Relaxed surfaces of Pt3B (P6322)

Miller indices refer to the conventional cell with roughly a = 5.2 Å, c = 4.8 Å. A slab's termination, or an adsorbate's site, needn't be the most stable one. Unless it was free, the lattice is the bulk crystal's, which may come from another functional.

A (10-11) slab (16 B and 48 Pt atoms), relaxed in r2SCAN:
64
Lattice="5.0784 0 0 0 13.1517 0 0 0 27.2985" pbc="T T F"
Pt 1.469 11.449 7.321
Pt 4.149 10.327 7.831
Pt 0.97 0.827 7.95
Pt 3.34 7.56 7.956
B 2.646 1.802 8.404
B 5.034 8.515 8.366
Pt 1.785 3.726 8.46
Pt 0.822 6.55 8.728
Pt 3.564 13.079 8.728
B 5.034 4.651 8.862
B 2.611 11.208 8.957
Pt 4.357 2.674 9.173
Pt 1.66 9.277 9.236
Pt 3.299 5.508 9.666
Pt 0.725 12.023 9.912
Pt 4.222 8.418 10.419
Pt 1.773 1.767 10.457
Pt 0.677 4.649 10.935
Pt 3.271 11.075 10.972
Pt 1.794 7.443 11.349
Pt 4.375 0.918 11.426
B 2.502 5.461 11.668
B 4.989 12.091 11.818
Pt 3.463 3.643 12.098
Pt 0.882 10.183 12.07
B 0.042 8.247 12.284
B 2.613 1.71 12.355
Pt 4.185 6.374 12.61
Pt 1.744 12.945 12.587
Pt 0.884 2.788 13.024
Pt 3.345 9.241 13.067
Pt 1.547 5.535 13.597
Pt 4.086 11.944 13.701
Pt 0.805 8.238 14.231
Pt 3.423 1.539 14.274
Pt 4.283 4.534 14.712
Pt 1.646 11.105 14.688
B 0.073 2.617 14.944
B 2.581 9.232 15.015
Pt 0.924 0.685 15.201
Pt 3.421 7.296 15.228
B 2.45 5.388 15.48
B 5.041 12.018 15.63
Pt 1.835 3.41 15.872
Pt 4.333 10.036 15.95
Pt 0.732 6.404 16.326
Pt 3.216 12.83 16.364
Pt 4.312 2.56 16.842
Pt 1.683 9.061 16.879
Pt 3.264 5.456 17.387
Pt 0.76 11.971 17.633
Pt 1.818 1.653 18.126
Pt 4.199 8.202 18.063
B 0.072 6.271 18.341
B 2.494 12.828 18.437
Pt 1.025 4.4 18.571
Pt 3.361 10.929 18.57
Pt 4.324 0.601 18.839
B 0.107 2.525 18.895
B 2.495 8.964 18.933
Pt 3.509 3.501 19.348
Pt 0.801 9.919 19.342
Pt 1.61 7.152 19.468
Pt 4.008 6.03 19.977

A (21-32) slab (16 B and 48 Pt atoms), relaxed in r2SCAN with the first 24 atoms held:
64
Lattice="7.0491 0 0 0.2683 11.2689 0 0 0 25.1521" pbc="T T F"
B 0.982 0.507 10.525
Pt 3.077 0.761 10.733
Pt 0.801 2.603 10.797
Pt 4.821 2.901 11.169
Pt 2.545 4.743 11.234
B 4.775 10.631 11.441
Pt 4.374 7.095 11.606
Pt 6.736 5.144 11.735
B 6.47 7.242 11.899
Pt 1.516 7.496 12.107
Pt 6.289 9.338 12.172
Pt 3.26 9.636 12.544
Pt 0.715 0.209 12.608
B 2.945 6.098 12.816
Pt 2.545 2.561 12.981
Pt 4.907 0.61 13.109
B 4.64 2.708 13.274
Pt 6.736 2.963 13.482
Pt 4.46 4.804 13.546
Pt 1.431 5.103 13.918
Pt 6.203 6.944 13.983
B 1.116 1.564 14.19
Pt 0.984 9.297 14.355
Pt 3.346 7.346 14.484
Pt 0.586 7.074 7.377
Pt 7.059 9.869 7.522
Pt 5.079 7.802 7.683
B 5.009 9.799 7.768
Pt 2.904 10.04 7.947
Pt 4.764 0.619 7.978
B 2.81 0.932 8.236
Pt 0.819 0.867 8.386
Pt 6.145 2.865 8.401
B 1.336 8.558 8.468
Pt 0.887 4.88 8.849
Pt 3.264 2.929 8.892
Pt 4.931 5.291 8.963
B 2.907 5.06 9.155
Pt 2.817 7.177 9.238
Pt 6.713 7.302 9.873
Pt 4.61 9.282 9.924
B 6.283 4.011 10.059
Pt 1.447 9.616 10.322
Pt 5.948 0.488 10.381
B 3.048 9.491 14.705
Pt 5.167 9.641 14.791
Pt 2.718 0.372 14.889
Pt 6.651 0.518 15.218
Pt 4.449 2.496 15.273
B 6.62 8.245 15.617
Pt 1.492 2.958 15.899
Pt 6.264 4.944 15.986
B 1.332 5.027 16.078
Pt 3.423 5.208 16.305
Pt 1.218 7.092 16.297
Pt 5.063 7.432 16.654
Pt 2.922 9.232 16.734
B 4.787 3.789 17.036
Pt 4.429 0.015 17.15
Pt 7.078 9.492 17.22
Pt 1.463 0.397 17.327
Pt 6.33 2.381 17.287
B 6.433 0.284 17.409
Pt 3.397 2.455 17.714

A (21-32) slab (16 B and 48 Pt atoms), relaxed in r2SCAN with the first 24 atoms held:
64
Lattice="7.0491 0 0 0.2683 11.2689 0 0 0 25.0089" pbc="T T F"
Pt 6.736 9.828 10.525
Pt 4.191 0.401 10.589
Pt 1.162 0.699 10.962
Pt 5.935 2.541 11.026
B 1.116 8.43 11.234
Pt 0.715 4.893 11.398
Pt 3.077 2.942 11.527
B 2.811 5.041 11.692
Pt 4.907 5.295 11.899
Pt 2.63 7.137 11.964
Pt 6.65 7.435 12.336
Pt 4.374 9.276 12.401
B 6.336 3.896 12.608
Pt 5.935 0.36 12.773
Pt 1.516 9.678 12.902
B 0.982 0.507 13.066
Pt 3.077 0.761 13.274
Pt 0.801 2.603 13.338
Pt 4.821 2.901 13.711
Pt 2.545 4.743 13.775
B 4.775 10.631 13.983
Pt 4.374 7.095 14.147
Pt 6.736 5.144 14.276
B 6.47 7.242 14.441
B 1.107 7.461 7.553
Pt 1.224 5.458 7.692
Pt 6.092 7.772 7.691
B 6.293 9.972 7.73
Pt 1.183 9.598 7.804
Pt 3.162 7.576 7.957
Pt 4.353 9.98 8.083
Pt 2.274 0.639 8.188
B 4.644 6.245 8.44
Pt 6.494 0.63 8.645
Pt 4.12 2.68 8.607
B 6.151 2.721 8.865
Pt 1.146 3.053 9.145
Pt 6.01 4.838 9.059
Pt 3.182 5.079 9.544
Pt 0.793 7.083 9.756
B 2.696 1.709 9.85
Pt 4.893 7.469 10.199
Pt 2.551 9.572 10.16
B 4.663 9.573 10.198
Pt 1.527 7.467 14.614
Pt 6.381 9.405 14.645
Pt 3.241 9.629 15.026
Pt 0.829 0.29 15.102
B 3.013 6.033 15.414
Pt 4.865 0.683 15.521
Pt 2.598 2.803 15.712
B 4.773 2.907 15.871
Pt 6.897 3.126 16.159
Pt 4.649 4.988 16.213
Pt 1.426 5.339 16.465
Pt 6.36 7.179 16.504
B 1.165 1.627 16.795
Pt 3.431 7.45 16.938
Pt 1.06 9.313 16.923
Pt 5.151 9.587 17.128
B 3.074 9.539 17.212
Pt 2.729 0.37 17.314
Pt 6.688 0.48 17.534
Pt 4.646 2.217 17.749

A (10-13) slab (28 B and 84 Pt atoms), relaxed in r2SCAN with the first 42 atoms held:
112
Lattice="10.1568 0 0 2.5392 14.0707 0 0 0 24.9163" pbc="T T F"
B 5.078 12.271 10.421
B 10.157 12.271 10.421
Pt 0.807 1.31 10.572
Pt 5.885 1.31 10.572
Pt 4.272 7.787 10.779
Pt 9.35 7.787 10.779
Pt 3.465 0 11.057
Pt 8.543 0 11.057
Pt 1.732 6.284 11.336
Pt 6.811 6.284 11.336
Pt 3.346 12.76 11.543
Pt 8.424 12.76 11.543
B 2.539 1.799 11.694
B 7.618 1.799 11.694
Pt 4.153 4.973 11.821
Pt 9.231 4.973 11.821
B 2.539 8.147 11.949
B 7.618 8.147 11.949
Pt 5.885 11.257 12.1
Pt 10.964 11.257 12.1
Pt 1.732 3.663 12.307
Pt 6.811 3.663 12.307
Pt 3.465 9.947 12.585
Pt 8.543 9.947 12.585
Pt 4.272 2.16 12.864
Pt 9.35 2.16 12.864
Pt 5.885 8.636 13.071
Pt 10.964 8.636 13.071
B 2.539 11.746 13.222
B 7.618 11.746 13.222
Pt 1.613 0.849 13.35
Pt 6.692 0.849 13.35
B 5.078 4.023 13.477
B 10.157 4.023 13.477
Pt 3.346 7.133 13.628
Pt 8.424 7.133 13.628
Pt 6.811 13.61 13.835
Pt 11.889 13.61 13.835
Pt 6.004 5.823 14.114
Pt 11.083 5.823 14.114
Pt 4.272 12.106 14.392
Pt 9.35 12.106 14.392
Pt 6.169 1.942 7.228
Pt 3.735 3.223 7.52
Pt 8.71 8.697 7.457
Pt 8.724 2.883 7.573
Pt 6.104 9.699 7.622
B 7.808 0.947 7.709
Pt 11.333 8.966 7.717
B 2.19 7.146 7.825
Pt 1.778 1.504 7.914
B 8.212 6.89 7.987
Pt 10.44 6.421 8.082
Pt 3.854 8.252 8.058
Pt 9.583 0.211 8.263
Pt 4.218 0.377 8.312
Pt 6.185 7.013 8.586
B 2.709 9.994 8.571
Pt 4.418 12.989 8.635
B 7.751 10.087 8.661
B 10.242 2.231 8.778
Pt 3.226 5.595 8.795
Pt 9.426 13.431 8.763
B 4.971 2.251 8.878
Pt 8.254 5.188 9.025
Pt 12.038 11.786 9.228
Pt 0.93 4.089 9.344
Pt 7.011 11.936 9.261
Pt 5.887 4.073 9.52
Pt 9.535 10.429 9.628
Pt 4.362 10.415 9.745
B 5.004 5.912 10.025
Pt 3.305 2.919 10.126
B 10.137 5.873 10.103
Pt 8.581 2.794 10.203
Pt 6.78 9.159 10.32
Pt 1.678 9.147 10.362
Pt 3.266 4.411 14.48
Pt 8.362 4.458 14.465
B 5.13 7.618 14.776
B 10.182 7.646 14.766
Pt 6.734 10.736 14.82
Pt 11.864 10.66 14.772
B 4.984 13.993 15.091
B 10.155 13.987 15.071
Pt 0.82 2.876 15.248
Pt 5.853 2.992 15.25
Pt 4.325 9.451 15.492
Pt 9.494 9.507 15.562
Pt 8.458 1.825 15.679
Pt 3.353 1.716 15.768
Pt 5.743 0.441 16.041
Pt 1.878 8.075 16.036
Pt 6.983 8.068 15.969
Pt 0.625 0.223 16.18
B 2.473 3.537 16.338
B 7.555 3.598 16.31
Pt 4.372 6.847 16.488
Pt 9.489 6.864 16.495
B 2.597 9.911 16.645
B 7.763 9.919 16.57
Pt 1.742 5.433 16.738
Pt 6.013 13.153 16.667
Pt 6.81 5.454 16.76
Pt 4.254 4.29 17.012
Pt 9.366 4.298 16.967
Pt 8.477 11.878 16.995
Pt 3.734 11.645 17.088
Pt 10.545 13.661 17.105
Pt 11.139 11.057 17.303
B 12.323 12.829 17.324
Pt 6.142 10.589 17.513

A (20-21) slab (24 B and 72 Pt atoms), relaxed in r2SCAN with the first 34 atoms held:
96
Lattice="10.1568 0 0 2.5392 10.721 0 0 0 26.2528" pbc="T T F"
Pt 3.465 8.917 11.121
Pt 8.543 8.917 11.121
Pt 4.272 6.114 11.393
Pt 9.35 6.114 11.393
Pt 3.346 3.227 11.852
Pt 8.424 3.227 11.852
B 2.539 7.201 11.957
B 7.618 7.201 11.957
Pt 4.153 0.425 12.124
Pt 9.231 0.425 12.124
B 5.078 4.37 12.291
B 10.157 4.37 12.291
Pt 5.885 8.344 12.395
Pt 10.964 8.344 12.395
Pt 1.732 5.457 12.855
Pt 6.811 5.457 12.855
Pt 0.926 2.654 13.126
Pt 6.004 2.654 13.126
Pt 4.272 10.573 13.398
Pt 9.35 10.573 13.398
Pt 3.346 7.686 13.858
Pt 8.424 7.686 13.858
B 5.078 0.938 13.962
B 10.157 0.938 13.962
Pt 4.153 4.883 14.129
Pt 9.231 4.883 14.129
B 5.078 8.829 14.296
B 10.157 8.829 14.296
Pt 3.346 2.081 14.401
Pt 8.424 2.081 14.401
Pt 6.811 9.915 14.86
Pt 11.889 9.915 14.86
Pt 6.004 7.113 15.132
Pt 11.083 7.113 15.132
Pt 10.967 10.714 7.517
Pt 6.797 7.988 7.937
Pt 1.963 8.082 7.853
Pt 6.165 4.789 7.974
Pt 11.135 4.876 8.047
B 10.182 8.936 7.985
Pt 6.901 2.135 8.147
B 4.844 8.806 8.087
Pt 3.48 10.33 8.142
Pt 1.777 2.197 8.222
B 2.544 6.108 8.247
B 7.669 6.092 8.239
Pt 8.402 10.038 8.289
Pt 3.598 4.29 8.648
Pt 9.433 7.138 8.689
Pt 4.364 6.968 8.812
Pt 8.659 4.43 9.142
Pt 4.424 1.592 9.164
Pt 9.488 1.703 9.338
Pt 5.745 9.764 9.75
B 2.793 2.741 9.884
B 7.641 2.724 9.93
Pt 10.999 9.483 9.97
B 2.63 10.595 10.114
Pt 6.753 6.473 10.23
Pt 1.651 6.566 10.191
B 7.651 10.612 10.2
Pt 5.756 3.72 10.41
Pt 11.028 3.756 10.499
Pt 1.703 1.012 10.893
Pt 6.818 0.966 10.867
Pt 1.69 4.3 15.349
Pt 6.809 4.358 15.384
Pt 0.808 1.573 15.773
Pt 5.868 1.563 15.797
Pt 4.209 9.513 16.027
B 5.121 5.434 16.098
Pt 9.273 9.479 16.061
B 10.25 5.447 16.155
B 2.705 2.617 16.343
B 7.696 2.64 16.331
Pt 8.456 6.556 16.275
Pt 3.197 6.226 16.522
Pt 4.435 3.645 17.015
Pt 9.512 3.631 16.96
Pt 8.626 0.94 17.212
Pt 3.591 0.894 17.282
Pt 6.876 8.885 17.512
Pt 11.966 8.994 17.462
Pt 5.822 5.876 18.046
B 5.099 9.909 18.008
B 10.171 9.914 18.025
Pt 1.809 3.104 18.066
Pt 6.894 3.152 18.118
Pt 11.087 5.713 18.141
Pt 1.005 0.444 18.217
Pt 6.101 0.463 18.245
B 7.562 7.072 18.223
B 2.349 7.177 18.215
Pt 4.283 7.983 18.323
Pt 9.523 7.96 18.4
Pt 8.406 5.33 18.739
